Relaxed point defects in InZnNS (Pca21)

Each is one defect in a periodic cell, named by the atoms that it adds and removes. Nearby atoms may have rearranged, and its site needn't be the most stable one. Unless it was free, the lattice is the bulk crystal's, which may come from another functional.

N in place of one In atom (In15N17S16Zn16, charge +2), loosely relaxed in r2SCAN:
64
Lattice="-6.3546 -7.3239 5.984 6.3546 -7.3239 5.984 -6.3546 7.3239 5.984" pbc="T T T"
In -0.65 -0.806 3.091
S -3.782 -2.755 5.14
S -0.769 -4.667 5.215
N -0.538 -0.828 5.243
N 2.655 -6.428 5.271
N -3.713 0.857 5.318
N -4.305 -6.687 5.57
Zn 3.467 -4.686 5.745
Zn 0.249 -2.564 5.805
Zn -6.046 -2.422 5.762
Zn -2.676 2.494 5.777
Zn -5.85 4.753 5.905
Zn -3.129 -4.834 5.966
In 0.659 -6.582 6.132
In -2.519 -0.755 6.129
In -5.7 0.824 6.15
N -5.44 -7.089 6.211
N -5.663 -6.713 7.527
Zn -6.633 -4.842 7.589
S 3.781 -4.636 8.1
S -5.744 -2.725 8.11
S -2.582 2.742 8.13
S -2.634 -4.58 8.197
S 0.567 -2.71 8.167
S -5.773 4.534 8.199
N -2.637 -8.213 8.304
N 3.735 -8.167 8.303
N 0.554 -6.449 8.288
N -2.591 -0.839 8.321
N -5.825 0.854 8.304
Zn 2.831 -9.878 8.778
Zn -0.327 -4.771 8.819
Zn -3.521 -2.506 8.847
Zn -3.504 -9.904 8.864
Zn -6.775 2.491 8.873
In -3.826 -6.591 9.032
In -0.642 -8.037 9.138
In -7.024 -0.764 9.105
In -0.6 -0.68 9.089
In -3.835 0.767 9.106
In 2.522 -6.567 9.154
S -6.855 -4.607 10.939
S -10.052 -2.777 11.096
S -0.609 -11.824 11.193
S -3.84 -9.997 11.167
N -3.767 -6.427 11.188
S -0.581 -4.48 11.152
S -3.62 -2.602 11.188
N -0.587 -8.06 11.285
N -6.905 -0.862 11.265
N -0.049 -0.518 11.555
Zn -5.994 -2.595 11.741
Zn -2.87 -4.75 11.767
In -2.571 -7.997 12.112
In -5.74 -6.494 12.071
In -8.825 -0.924 12.184
In -2.426 -0.556 12.189
S -5.787 -2.696 14.103
N -5.852 -6.402 14.244
S -2.676 -4.661 14.165
N -2.675 -8.159 14.295
Zn -3.482 -9.906 14.728
Zn -6.699 -4.71 14.837
In -3.957 -6.644 15.14

N in place of one In atom (In15N17S16Zn16, charge -2), loosely relaxed in r2SCAN:
64
Lattice="-6.3546 -7.3239 5.984 6.3546 -7.3239 5.984 -6.3546 7.3239 5.984" pbc="T T T"
N -2.55 -0.787 2.426
In -0.493 -0.549 3.23
S -0.48 -4.52 5.217
S -3.742 -2.698 5.202
N 2.614 -6.437 5.329
N -0.568 -0.809 5.42
N -3.72 0.883 5.355
Zn 3.38 -4.673 5.749
Zn -2.802 -4.744 5.839
Zn -6.014 -2.432 5.796
Zn -2.729 2.549 5.824
Zn 0.335 -2.475 5.876
Zn -5.942 4.703 5.861
In 0.622 -6.608 6.145
In -2.525 -0.719 6.203
In -5.699 0.797 6.182
N -5.847 -6.629 6.943
Zn -6.807 -4.956 7.442
S 3.681 -4.601 8.116
S -5.812 -2.834 8.128
S 0.628 -10.016 8.202
S -2.699 -4.682 8.2
S 0.543 -2.733 8.216
S -2.609 2.702 8.189
S -5.828 4.56 8.176
N -2.676 -8.197 8.28
N 0.532 -6.476 8.304
N -5.841 0.813 8.336
N -2.633 -0.873 8.368
Zn -3.566 -9.887 8.773
Zn -0.413 -4.81 8.796
Zn -3.539 -2.591 8.829
Zn 2.931 -9.824 8.867
Zn -6.724 2.52 8.881
In -0.715 -8.051 9.121
In -4.119 -6.733 9.093
In 2.499 -6.582 9.194
In -7.064 -0.792 9.185
In -0.629 -0.693 9.167
In -3.859 0.715 9.175
S -0.715 -11.714 11.116
S -3.808 -9.943 11.124
S -6.9 -4.598 11.083
S -0.58 -4.58 11.127
S -10.073 -2.761 11.139
N -9.553 0.922 11.058
S -3.681 -2.637 11.184
N -0.541 -8.077 11.269
N -3.722 -6.426 11.297
N -6.85 -0.929 11.317
N -0.493 -0.822 11.401
Zn -2.855 -4.737 11.775
Zn -5.99 -2.617 11.825
N -12.085 -0.146 12.014
In -2.518 -8 12.109
In -5.702 -6.504 12.146
In -8.914 -0.702 12.113
In -2.484 -0.601 12.256
S -2.585 -4.535 14.106
N -2.638 -8.193 14.233
N -5.8 -6.443 14.316
Zn -3.525 -9.849 14.791
Zn -6.669 -4.747 14.826
In -3.804 -6.551 15.122

N in place of one In atom (In15N17S16Zn16, charge -4), loosely relaxed in r2SCAN:
64
Lattice="-6.3546 -7.3239 5.984 6.3546 -7.3239 5.984 -6.3546 7.3239 5.984" pbc="T T T"
N -0.542 0.44 0.829
In -0.66 -0.575 3.19
S -0.47 -4.5 5.178
S -3.774 -2.705 5.205
N 2.64 -6.423 5.339
N -3.721 0.896 5.341
N -0.554 -0.855 5.456
Zn -6.058 -2.461 5.826
Zn -2.723 2.536 5.849
Zn -5.876 4.635 5.806
Zn 3.614 -4.761 5.856
Zn -2.799 -4.701 5.877
Zn 0.407 -2.49 5.869
In 0.654 -6.568 6.14
In -2.534 -0.721 6.173
In -5.674 0.767 6.206
Zn -6.12 -5.252 7.753
S -5.771 4.572 8.118
S 3.896 -4.643 8.174
S -2.452 -4.442 8.171
S -5.813 -2.701 8.161
S 0.722 -2.733 8.195
S -2.622 2.775 8.194
N -2.698 -8.073 8.33
N 0.548 -6.45 8.296
N -2.649 -0.806 8.331
N -5.829 0.88 8.35
N 3.594 -8.234 8.399
Zn -3.556 -9.78 8.823
Zn -0.271 -4.738 8.809
Zn -3.556 -2.502 8.827
Zn -6.722 2.586 8.842
Zn 2.752 -9.898 8.866
In -4.086 -6.43 9.024
In -0.717 -7.988 9.143
In -0.626 -0.746 9.063
In 2.534 -6.554 9.158
In -7.043 -0.716 9.196
In -3.837 0.775 9.189
S -6.9 -4.594 11.104
S -0.565 -4.635 11.137
S -10.008 -2.742 11.138
N -9.57 0.952 11.106
S -0.534 -11.79 11.169
S -3.712 -10.012 11.153
N -3.718 -6.429 11.248
S -3.753 -2.69 11.163
N -0.573 -1.112 11.205
N -0.542 -8.08 11.286
N -6.863 -0.882 11.338
Zn -2.859 -4.746 11.774
Zn -6.025 -2.595 11.819
N -12.538 -0.117 11.927
In -2.529 -7.994 12.104
In -5.702 -6.521 12.109
In -8.906 -0.669 12.162
In -2.506 -0.667 12.26
S -2.617 -4.555 14.103
N -2.618 -8.169 14.245
S -5.861 -2.71 14.168
N -5.801 -6.434 14.287
Zn -3.358 -9.917 14.766
Zn -6.709 -4.77 14.88
In -3.845 -6.576 15.161

N in place of one In atom (In15N17S16Zn16, charge +1, atomic moments summing to 0.7 μB), loosely relaxed in r2SCAN:
64
Lattice="-6.3546 -7.3239 5.984 6.3546 -7.3239 5.984 -6.3546 7.3239 5.984" pbc="T T T"
In -0.609 -0.773 3.066
S -3.779 -2.75 5.132
S -0.783 -4.67 5.223
N -0.535 -0.826 5.232
N 2.646 -6.426 5.273
N -3.707 0.845 5.311
N -4.249 -6.72 5.579
Zn 3.465 -4.687 5.745
Zn 0.241 -2.563 5.802
Zn -6.044 -2.422 5.753
Zn -2.665 2.48 5.77
Zn -5.83 4.748 5.907
Zn -3.194 -4.866 5.965
In 0.653 -6.59 6.128
In -2.506 -0.76 6.134
In -5.695 0.821 6.146
N -5.436 -7.102 6.212
N -5.696 -6.661 7.52
Zn -6.632 -4.845 7.577
S 3.774 -4.617 8.097
S -5.753 -2.718 8.106
S -2.583 2.734 8.128
S -2.649 -4.59 8.197
S 0.544 -2.689 8.172
S -5.768 4.515 8.21
N -2.639 -8.215 8.302
N 3.761 -8.153 8.285
N 0.556 -6.447 8.287
N -2.583 -0.837 8.324
N -5.831 0.852 8.303
Zn 2.86 -9.862 8.763
Zn -0.33 -4.763 8.807
Zn -3.517 -2.505 8.845
Zn -3.501 -9.906 8.861
Zn -6.776 2.491 8.882
In -3.867 -6.611 9.025
In -0.655 -8.031 9.132
In 2.533 -6.57 9.142
In -7.034 -0.763 9.112
In -3.839 0.758 9.108
In -0.605 -0.647 9.175
S -6.838 -4.622 10.948
S -0.577 -4.489 11.147
S -10.031 -2.815 11.1
S -0.613 -11.818 11.176
S -3.841 -9.994 11.171
N -3.766 -6.429 11.192
S -3.621 -2.593 11.189
N -0.59 -8.059 11.283
N -6.923 -0.866 11.272
N -0.024 -0.604 11.565
Zn -6.003 -2.592 11.739
Zn -2.874 -4.744 11.753
In -2.571 -7.99 12.124
In -5.733 -6.513 12.089
In -8.875 -0.888 12.163
In -2.367 -0.536 12.162
S -5.774 -2.686 14.103
S -2.675 -4.659 14.155
N -2.688 -8.148 14.306
N -5.85 -6.402 14.254
Zn -3.508 -9.895 14.74
Zn -6.695 -4.703 14.824
In -3.963 -6.625 15.183

N in place of one In atom (In15N17S16Zn16, charge -1, atomic moments summing to 0.7 μB), loosely relaxed in r2SCAN:
64
Lattice="-6.3546 -7.3239 5.984 6.3546 -7.3239 5.984 -6.3546 7.3239 5.984" pbc="T T T"
N -2.561 -0.834 2.466
In -0.486 -0.597 3.186
S -0.544 -4.582 5.208
S -3.742 -2.716 5.22
N 2.668 -6.455 5.337
N -3.71 0.893 5.346
N -0.557 -0.815 5.387
Zn 3.44 -4.692 5.781
Zn 0.315 -2.502 5.846
Zn -5.983 -2.368 5.793
Zn -2.699 2.535 5.833
Zn -5.903 4.692 5.836
Zn -2.803 -4.712 5.919
In 0.688 -6.607 6.164
In -2.523 -0.716 6.168
In -5.676 0.827 6.187
N -6.653 -6.696 6.815
Zn -6.63 -4.821 7.439
S 3.777 -4.607 8.126
S -5.748 -2.766 8.135
S 0.625 -10.007 8.189
S -2.7 -4.697 8.243
S 0.588 -2.778 8.173
S -2.595 2.701 8.183
S -5.797 4.56 8.158
N -2.655 -8.193 8.327
N 0.559 -6.47 8.312
N -2.622 -0.879 8.329
N -5.801 0.823 8.342
Zn -3.529 -9.901 8.809
Zn -0.394 -4.816 8.812
Zn 2.901 -9.847 8.891
Zn -3.496 -2.578 8.865
Zn -6.691 2.522 8.858
In -0.615 -0.753 9.062
In -0.678 -8.041 9.15
In -4.104 -6.742 9.199
In 2.539 -6.572 9.185
In -7.013 -0.782 9.166
In -3.813 0.713 9.178
S -0.703 -11.593 11.085
S -3.821 -9.974 11.142
S -6.884 -4.59 11.073
S -0.584 -4.568 11.141
S -10.041 -2.747 11.142
S -3.686 -2.641 11.207
N -0.486 -0.943 11.239
N -9.676 0.898 11.157
N -0.541 -8.036 11.295
N -6.851 -0.885 11.313
N -3.709 -6.437 11.35
Zn -2.855 -4.736 11.799
Zn -5.983 -2.605 11.821
N -12.458 0.103 11.806
In -2.514 -8.024 12.135
In -5.711 -6.5 12.139
In -8.833 -0.789 12.183
In -2.43 -0.631 12.29
S -2.578 -4.569 14.149
N -2.621 -8.185 14.28
N -5.805 -6.44 14.312
Zn -3.478 -9.887 14.78
Zn -6.668 -4.737 14.834
In -3.828 -6.569 15.084

N in place of one In atom (In15N17S16Zn16, charge -3, atomic moments summing to 0.7 μB), loosely relaxed in r2SCAN:
64
Lattice="-6.3546 -7.3239 5.984 6.3546 -7.3239 5.984 -6.3546 7.3239 5.984" pbc="T T T"
In -0.525 -0.542 3.106
S -0.392 -4.495 5.215
S -3.724 -2.778 5.223
N 2.654 -6.447 5.326
N -0.543 -0.792 5.334
N -3.715 0.875 5.371
Zn -2.687 -4.818 5.784
Zn 3.492 -4.713 5.769
Zn -5.984 -2.422 5.839
Zn 0.386 -2.432 5.842
Zn -2.708 2.526 5.845
Zn -5.878 4.68 5.824
N -6.089 -7.298 6.013
In -2.506 -0.75 6.144
In 0.691 -6.603 6.179
In -5.686 0.795 6.221
N -6.843 -6.756 6.932
Zn -6.626 -4.886 7.538
S -2.658 -4.67 8.15
S 3.723 -4.606 8.129
S -5.859 -2.748 8.173
S 0.563 -2.722 8.188
S -2.639 2.694 8.197
S -5.784 4.594 8.153
N -2.633 -8.186 8.335
N 0.544 -6.454 8.322
N -2.667 -0.88 8.303
N -5.873 0.859 8.369
N 3.707 -8.178 8.459
Zn -3.535 -9.873 8.805
Zn -0.4 -4.784 8.787
Zn -3.581 -2.592 8.788
Zn 2.863 -9.874 8.885
Zn -6.716 2.594 8.876
In -0.662 -8.056 9.141
In -0.68 -0.722 9.142
In -4.105 -6.687 9.157
In 2.511 -6.573 9.204
In -3.878 0.682 9.182
In -7.255 -0.527 9.355
N -9.166 0.821 10.861
S -0.645 -11.672 11.099
S -3.752 -9.966 11.138
S -6.888 -4.608 11.073
S -0.556 -4.595 11.128
S -10.016 -2.762 11.137
S -3.649 -2.65 11.154
N -0.503 -8.072 11.285
N -3.677 -6.427 11.341
N -0.461 -0.975 11.302
N -6.795 -0.931 11.4
Zn -2.834 -4.725 11.798
Zn -5.924 -2.632 11.778
In -2.478 -8.012 12.125
In -5.684 -6.506 12.12
In -8.861 -0.735 12.195
In -2.418 -0.585 12.301
S -2.598 -4.557 14.126
N -2.693 -8.187 14.229
S -5.743 -2.716 14.153
N -5.858 -6.438 14.294
Zn -3.495 -9.885 14.769
Zn -6.707 -4.733 14.83
In -3.913 -6.576 15.126

S in place of one N atom (In16N15S17Zn16, charge +1), relaxed in r2SCAN:
64
Lattice="-6.3546 -7.3239 5.984 6.3546 -7.3239 5.984 -6.3546 7.3239 5.984" pbc="T T T"
In -0.819 -1.034 3.241
S -0.55 -4.591 5.13
S -3.74 -2.743 5.135
N -0.563 -0.899 5.339
N -3.718 0.85 5.279
In -5.689 -6.569 5.782
Zn -2.809 -4.788 5.759
Zn 3.507 -4.778 5.775
Zn -5.989 -2.538 5.777
Zn -2.876 2.545 5.82
Zn -6.016 4.784 5.767
Zn 0.361 -2.572 5.85
In 0.672 -6.578 6.125
In -2.554 -0.744 6.149
In -5.696 0.746 6.119
S -2.564 -4.564 8.097
S 3.659 -4.565 8.113
S -5.774 -2.663 8.114
S -2.634 2.732 8.137
S -5.773 4.581 8.107
S 0.576 -2.748 8.152
N -2.578 -8.194 8.26
N 3.661 -8.214 8.257
N 0.554 -6.488 8.269
S -5.854 -6.406 8.273
N -2.671 -0.856 8.278
N -5.811 0.86 8.263
Zn 2.761 -9.893 8.781
Zn -3.51 -9.85 8.792
Zn -0.314 -4.802 8.796
Zn -3.521 -2.55 8.811
Zn -6.671 2.542 8.787
Zn -6.916 -4.453 8.908
In -0.681 -0.773 9.044
In -0.597 -8.11 9.104
In 2.519 -6.59 9.123
In -7.014 -0.702 9.124
In -3.85 0.744 9.123
In -3.544 -6.559 9.215
S -0.601 -11.876 11.078
S -3.751 -10.042 11.113
S -0.567 -4.593 11.116
S -3.751 -2.75 11.124
S -10.105 -2.718 11.138
S -6.958 -4.573 11.187
N -0.565 -0.878 11.196
N -10.021 0.853 11.181
N -0.521 -8.179 11.251
N -3.674 -6.474 11.327
N -6.887 -0.84 11.263
N -3.71 0.847 11.269
Zn -2.808 -4.767 11.825
Zn -6.004 -2.52 11.777
In -2.478 -8.106 12.12
In -5.69 -6.602 12.066
In -8.861 -0.739 12.091
In -2.516 -0.75 12.093
S -2.577 -4.565 14.127
S -5.799 -2.772 14.093
N -5.818 -6.488 14.226
N -2.619 -8.189 14.254
Zn -6.732 -4.809 14.726
Zn -3.545 -9.834 14.801
In -3.811 -6.568 15.007

S in place of one Zn atom (In16N16S17Zn15, charge +2), loosely relaxed in r2SCAN:
64
Lattice="-6.3546 -7.3239 5.984 6.3546 -7.3239 5.984 -6.3546 7.3239 5.984" pbc="T T T"
In -0.638 -0.755 3.135
S -0.599 -4.639 5.123
S -3.772 -2.73 5.092
N -0.546 -0.928 5.272
N -3.746 0.838 5.302
Zn 3.582 -4.753 5.749
Zn -2.854 -4.76 5.802
Zn 0.332 -2.592 5.808
Zn -6.007 -2.541 5.796
Zn -2.869 2.516 5.832
Zn -6.008 4.8 5.806
In -5.705 -6.554 6.099
In -2.513 -0.746 6.104
In -5.711 0.75 6.109
In 0.791 -6.359 6.224
S -2.607 -4.584 8.134
S 3.742 -4.601 8.087
S 0.583 -2.744 8.138
S -2.628 2.754 8.139
S -5.772 4.584 8.127
N -5.81 -6.491 8.241
S -5.781 -2.784 8.153
N -2.639 -8.164 8.306
N 3.73 -8.148 8.272
N 0.557 -6.438 8.318
N -2.634 -0.848 8.257
N -5.808 0.85 8.279
Zn -3.539 -9.855 8.83
Zn 2.927 -9.853 8.775
Zn -6.746 -4.845 8.799
Zn -0.359 -4.748 8.834
Zn -3.515 -2.529 8.758
Zn -6.694 2.55 8.773
In -6.999 -0.767 8.946
In -0.684 -7.983 9.138
In -3.863 -6.545 9.128
In -0.657 -0.766 9.102
In -3.82 0.74 9.099
In 2.553 -6.564 9.153
S -0.535 -11.889 11.035
S -3.764 -10.064 11.132
S -7.027 -4.835 11.095
S -0.597 -4.573 11.145
S -10.074 -2.736 11.115
S -3.666 -2.697 11.129
N -0.522 -0.837 11.249
N -3.688 0.87 11.248
N -0.549 -8.182 11.266
N -3.722 -6.485 11.269
N -10.055 0.858 11.254
N -6.749 -0.928 11.417
S -6.083 -2.311 11.732
Zn -2.844 -4.817 11.815
In -2.537 -8.087 12.087
In -5.697 -6.669 12.102
In -2.465 -0.681 12.127
In -9.031 -0.744 12.184
S -5.794 -2.659 13.921
S -2.612 -4.596 14.124
N -5.807 -6.498 14.241
N -2.643 -8.185 14.264
Zn -6.755 -4.846 14.686
Zn -3.519 -9.89 14.763
In -3.847 -6.581 15.09

S in place of one Zn atom (In16N16S17Zn15, charge +1, atomic moments summing to 0.7 μB), loosely relaxed in r2SCAN:
64
Lattice="-6.3546 -7.3239 5.984 6.3546 -7.3239 5.984 -6.3546 7.3239 5.984" pbc="T T T"
In -0.64 -0.739 3.128
S -0.589 -4.634 5.126
S -3.778 -2.735 5.081
N -0.532 -0.949 5.265
N -3.735 0.825 5.292
Zn -2.854 -4.759 5.796
Zn 3.576 -4.783 5.764
Zn 0.347 -2.609 5.797
Zn -6.005 -2.535 5.82
Zn -2.835 2.504 5.801
Zn -5.988 4.79 5.78
In -5.721 -6.552 6.093
In -2.499 -0.755 6.096
In -5.691 0.736 6.128
In 0.77 -6.417 6.193
S -2.594 -4.595 8.118
S 3.752 -4.591 8.095
S 0.592 -2.738 8.134
S -2.625 2.755 8.122
S -5.779 4.589 8.115
N -5.803 -6.482 8.234
S -5.776 -2.752 8.167
N -2.627 -0.853 8.246
N -2.654 -8.161 8.31
N 3.736 -8.151 8.259
N 0.558 -6.444 8.307
N -5.807 0.851 8.294
Zn -3.541 -9.855 8.82
Zn 2.909 -9.851 8.752
Zn -6.716 -4.821 8.793
Zn -0.34 -4.752 8.825
Zn -3.483 -2.542 8.801
Zn -6.69 2.554 8.776
In -6.996 -0.751 9.046
In -0.696 -7.979 9.146
In 2.549 -6.57 9.135
In -3.862 -6.547 9.133
In -0.656 -0.756 9.1
In -3.812 0.736 9.097
S -0.543 -11.879 11.037
S -3.746 -10.076 11.135
S -6.991 -4.885 11.078
S -0.553 -4.598 11.145
S -10.052 -2.729 11.126
S -3.627 -2.748 11.105
N -0.515 -0.847 11.243
N -3.681 0.849 11.246
N -10.088 0.882 11.246
N -0.54 -8.181 11.273
N -3.699 -6.498 11.275
N -6.894 -0.769 11.419
Zn -2.829 -4.803 11.783
S -6.366 -2.289 11.836
In -2.516 -8.091 12.108
In -5.677 -6.687 12.096
In -2.487 -0.76 12.095
In -9.022 -0.698 12.177
S -5.815 -2.64 13.957
S -2.608 -4.593 14.114
N -5.806 -6.487 14.237
N -2.627 -8.178 14.278
Zn -6.738 -4.817 14.672
Zn -3.507 -9.88 14.774
In -3.844 -6.574 15.086

S in place of one In atom (In15N16S17Zn16, charge +3), loosely relaxed in r2SCAN:
64
Lattice="-6.3546 -7.3239 5.984 6.3546 -7.3239 5.984 -6.3546 7.3239 5.984" pbc="T T T"
In -0.697 -0.845 3.106
S -3.756 -2.739 5.112
S -0.706 -4.65 5.168
N -0.513 -0.863 5.238
N -3.705 0.848 5.299
N -4.218 -6.528 5.477
Zn 3.511 -4.802 5.814
Zn 0.319 -2.589 5.788
Zn -5.965 -2.495 5.82
Zn -2.754 2.512 5.773
Zn -2.994 -4.771 5.888
Zn -5.873 4.82 5.882
S -5.696 -6.633 6.083
In 0.637 -6.578 6.129
In -2.502 -0.751 6.121
In -5.698 0.781 6.121
N -5.782 -6.513 7.677
S 3.743 -4.611 8.118
S -5.757 -2.723 8.126
S -2.565 2.739 8.125
S -2.631 -4.583 8.156
S 0.555 -2.725 8.152
S -5.76 4.574 8.174
N -2.65 -8.199 8.288
N 3.716 -8.17 8.271
N 0.536 -6.47 8.284
N -2.607 -0.839 8.3
N -5.823 0.857 8.274
Zn -6.705 -4.776 8.581
Zn -3.495 -9.898 8.847
Zn 2.804 -9.872 8.753
Zn -0.337 -4.788 8.822
Zn -3.514 -2.514 8.822
Zn -6.737 2.514 8.823
In -3.787 -6.575 9.049
In -0.649 -8.068 9.125
In 2.502 -6.578 9.141
In -7.024 -0.734 9.104
In -0.623 -0.704 9.056
In -3.844 0.766 9.09
S -6.852 -4.632 10.966
S -0.563 -4.491 11.147
S -10.068 -2.749 11.089
S -0.436 -12.118 11.208
S -3.73 -10.091 11.158
N -3.729 -6.457 11.194
S -3.667 -2.664 11.154
N -3.729 0.861 11.242
N -0.549 -8.168 11.274
N -6.936 -0.847 11.261
N -0.229 -0.514 11.455
Zn -5.996 -2.547 11.737
Zn -2.834 -4.773 11.766
In -2.53 -8.05 12.097
In -5.687 -6.577 12.062
In -2.522 -0.644 12.144
In -8.87 -0.877 12.163
S -2.64 -4.617 14.136
S -5.808 -2.733 14.095
N -5.826 -6.451 14.213
N -2.664 -8.154 14.276
Zn -3.522 -9.869 14.732
Zn -6.684 -4.77 14.761
In -3.897 -6.582 15.059

S in place of one In atom (In15N16S17Zn16, charge +1), loosely relaxed in r2SCAN:
64
Lattice="-6.3546 -7.3239 5.984 6.3546 -7.3239 5.984 -6.3546 7.3239 5.984" pbc="T T T"
In -0.625 -0.824 3.097
S -3.77 -2.755 5.135
S -0.726 -4.656 5.197
N 2.644 -6.443 5.266
N -0.55 -0.828 5.25
N -3.713 0.828 5.272
N -4.066 -6.67 5.528
Zn 3.486 -4.708 5.737
Zn -2.731 2.486 5.711
Zn 0.235 -2.561 5.815
Zn -6.04 -2.445 5.781
Zn -3.035 -4.84 5.898
Zn -5.858 4.789 5.897
S -5.666 -6.635 6.107
In 0.653 -6.597 6.123
In -2.522 -0.757 6.128
In -5.69 0.829 6.13
N -5.715 -6.63 7.836
S -2.607 2.706 8.03
S 3.751 -4.625 8.083
S -5.747 -2.726 8.109
S -2.64 -4.619 8.174
S 0.53 -2.71 8.173
S -5.761 4.51 8.196
N -2.607 -8.253 8.309
N 3.759 -8.177 8.274
N 0.543 -6.472 8.277
N -2.587 -0.846 8.312
N -5.816 0.844 8.288
Zn -6.658 -4.847 8.485
Zn 2.846 -9.873 8.774
Zn -0.344 -4.798 8.822
Zn -3.498 -2.527 8.813
Zn -3.475 -9.946 8.859
Zn -6.742 2.49 8.857
In -0.622 -8.099 9.134
In -3.802 -6.653 9.069
In 2.52 -6.593 9.113
In -7.026 -0.756 9.093
In -3.829 0.758 9.097
In -0.617 -0.673 9.151
S -6.827 -4.639 10.923
S -0.788 -11.555 10.955
S -10.046 -2.8 11.077
S -3.624 -2.644 11.148
S -3.884 -10.004 11.164
N -3.739 -6.45 11.218
S -0.566 -4.489 11.152
N -6.922 -0.86 11.247
N -0.558 -8.057 11.284
N -0.192 -0.654 11.495
Zn -5.967 -2.552 11.69
Zn -2.839 -4.773 11.772
In -2.542 -8.045 12.1
In -5.697 -6.57 12.1
In -2.441 -0.608 12.145
In -8.866 -0.892 12.163
S -5.741 -2.7 14.018
S -2.642 -4.644 14.152
N -2.675 -8.163 14.281
N -5.835 -6.415 14.259
Zn -3.521 -9.893 14.723
Zn -6.715 -4.697 14.772
In -3.907 -6.604 15.137

S in place of one In atom (In15N16S17Zn16, charge +2, atomic moments summing to 0.7 μB), loosely relaxed in r2SCAN:
64
Lattice="-6.3546 -7.3239 5.984 6.3546 -7.3239 5.984 -6.3546 7.3239 5.984" pbc="T T T"
In -0.657 -0.834 3.099
S -3.771 -2.748 5.125
S -0.717 -4.652 5.184
N -0.533 -0.845 5.243
N -3.708 0.837 5.286
N -4.127 -6.617 5.517
Zn -2.741 2.498 5.743
Zn 3.503 -4.741 5.763
Zn 0.273 -2.573 5.803
Zn -6.032 -2.487 5.784
Zn -3.014 -4.799 5.904
Zn -5.867 4.796 5.888
S -5.665 -6.661 6.118
In 0.647 -6.588 6.121
In -2.513 -0.756 6.124
In -5.694 0.798 6.124
N -5.733 -6.597 7.775
S 3.754 -4.62 8.094
S -5.752 -2.723 8.111
S -2.586 2.727 8.077
S -2.633 -4.598 8.173
S 0.546 -2.716 8.163
S -5.765 4.536 8.185
N -2.628 -8.226 8.296
N 3.739 -8.173 8.274
N 0.544 -6.468 8.276
N -2.595 -0.84 8.306
N -5.819 0.848 8.279
Zn -6.672 -4.812 8.531
Zn -3.493 -9.918 8.844
Zn 2.823 -9.871 8.766
Zn -0.337 -4.79 8.82
Zn -3.508 -2.516 8.818
Zn -6.742 2.498 8.84
In -0.637 -8.073 9.123
In -3.794 -6.617 9.062
In 2.514 -6.584 9.127
In -7.024 -0.748 9.099
In -0.618 -0.685 9.108
In -3.836 0.764 9.092
S -6.84 -4.638 10.941
S -0.632 -11.807 11.064
S -0.566 -4.496 11.148
S -10.055 -2.778 11.084
S -3.81 -10.038 11.157
N -3.735 -6.45 11.209
S -3.645 -2.649 11.152
N -3.717 0.878 11.245
N -0.558 -8.114 11.275
N -6.93 -0.855 11.254
N -0.205 -0.598 11.486
Zn -5.982 -2.552 11.71
Zn -2.84 -4.769 11.771
In -2.538 -8.039 12.102
In -5.695 -6.574 12.082
In -2.48 -0.619 12.146
In -8.871 -0.879 12.16
S -2.644 -4.63 14.148
S -5.777 -2.71 14.051
N -5.83 -6.43 14.238
N -2.669 -8.159 14.28
Zn -3.518 -9.884 14.729
Zn -6.699 -4.727 14.764
In -3.903 -6.595 15.102

Zn in place of one N atom (In16N15S16Zn17, charge +1), loosely relaxed in r2SCAN:
64
Lattice="-6.3546 -7.3239 5.984 6.3546 -7.3239 5.984 -6.3546 7.3239 5.984" pbc="T T T"
In -0.645 -0.968 3.311
S -3.732 -2.766 5.136
S -0.565 -4.617 5.151
N -3.719 0.824 5.269
N -0.572 -0.926 5.423
Zn 3.508 -4.763 5.675
Zn -5.983 -2.544 5.723
Zn -6.008 4.826 5.729
In -5.763 -6.423 5.805
Zn -2.833 -4.822 5.786
Zn -2.863 2.513 5.783
Zn 0.348 -2.613 5.882
In 0.682 -6.591 6.133
In -5.7 0.765 6.11
In -2.574 -0.772 6.158
S 3.582 -4.576 8.047
S -2.69 -4.727 8.15
S -5.75 -2.618 8.082
S -2.623 2.667 8.083
S -5.754 4.584 8.076
S 0.519 -2.788 8.174
N -2.573 -8.263 8.257
N 3.8 -8.181 8.292
N 0.557 -6.503 8.276
Zn -5.89 -6.097 8.268
N -2.681 -0.907 8.284
N -5.804 0.876 8.261
Zn -3.489 -9.936 8.755
Zn 2.881 -9.878 8.791
Zn -0.384 -4.852 8.803
Zn -3.459 -2.628 8.834
Zn -6.661 2.559 8.804
Zn -7.175 -4.069 8.946
In -0.684 -0.751 9.031
In -0.606 -8.125 9.098
In 2.524 -6.638 9.124
In -7.025 -0.65 9.148
In -3.847 0.694 9.126
In -3.7 -6.821 9.362
S -0.671 -11.759 10.906
S -3.785 -10.026 11.096
S -6.92 -4.597 11.114
S -0.557 -4.574 11.118
S -10.09 -2.751 11.134
S -3.713 -2.747 11.141
N -0.505 -8.169 11.245
N -0.538 -0.837 11.159
N -10.055 0.843 11.161
N -6.897 -0.843 11.273
N -3.701 0.833 11.271
N -3.608 -6.505 11.459
Zn -2.781 -4.771 11.843
Zn -5.968 -2.508 11.759
In -5.644 -6.66 12.078
In -8.894 -0.723 12.092
In -2.454 -0.732 12.107
In -2.432 -8.157 12.168
S -2.553 -4.577 14.149
S -5.708 -2.725 14.06
N -5.816 -6.48 14.21
N -2.625 -8.22 14.292
Zn -6.693 -4.765 14.622
Zn -3.616 -9.834 14.811
In -3.822 -6.57 15.01
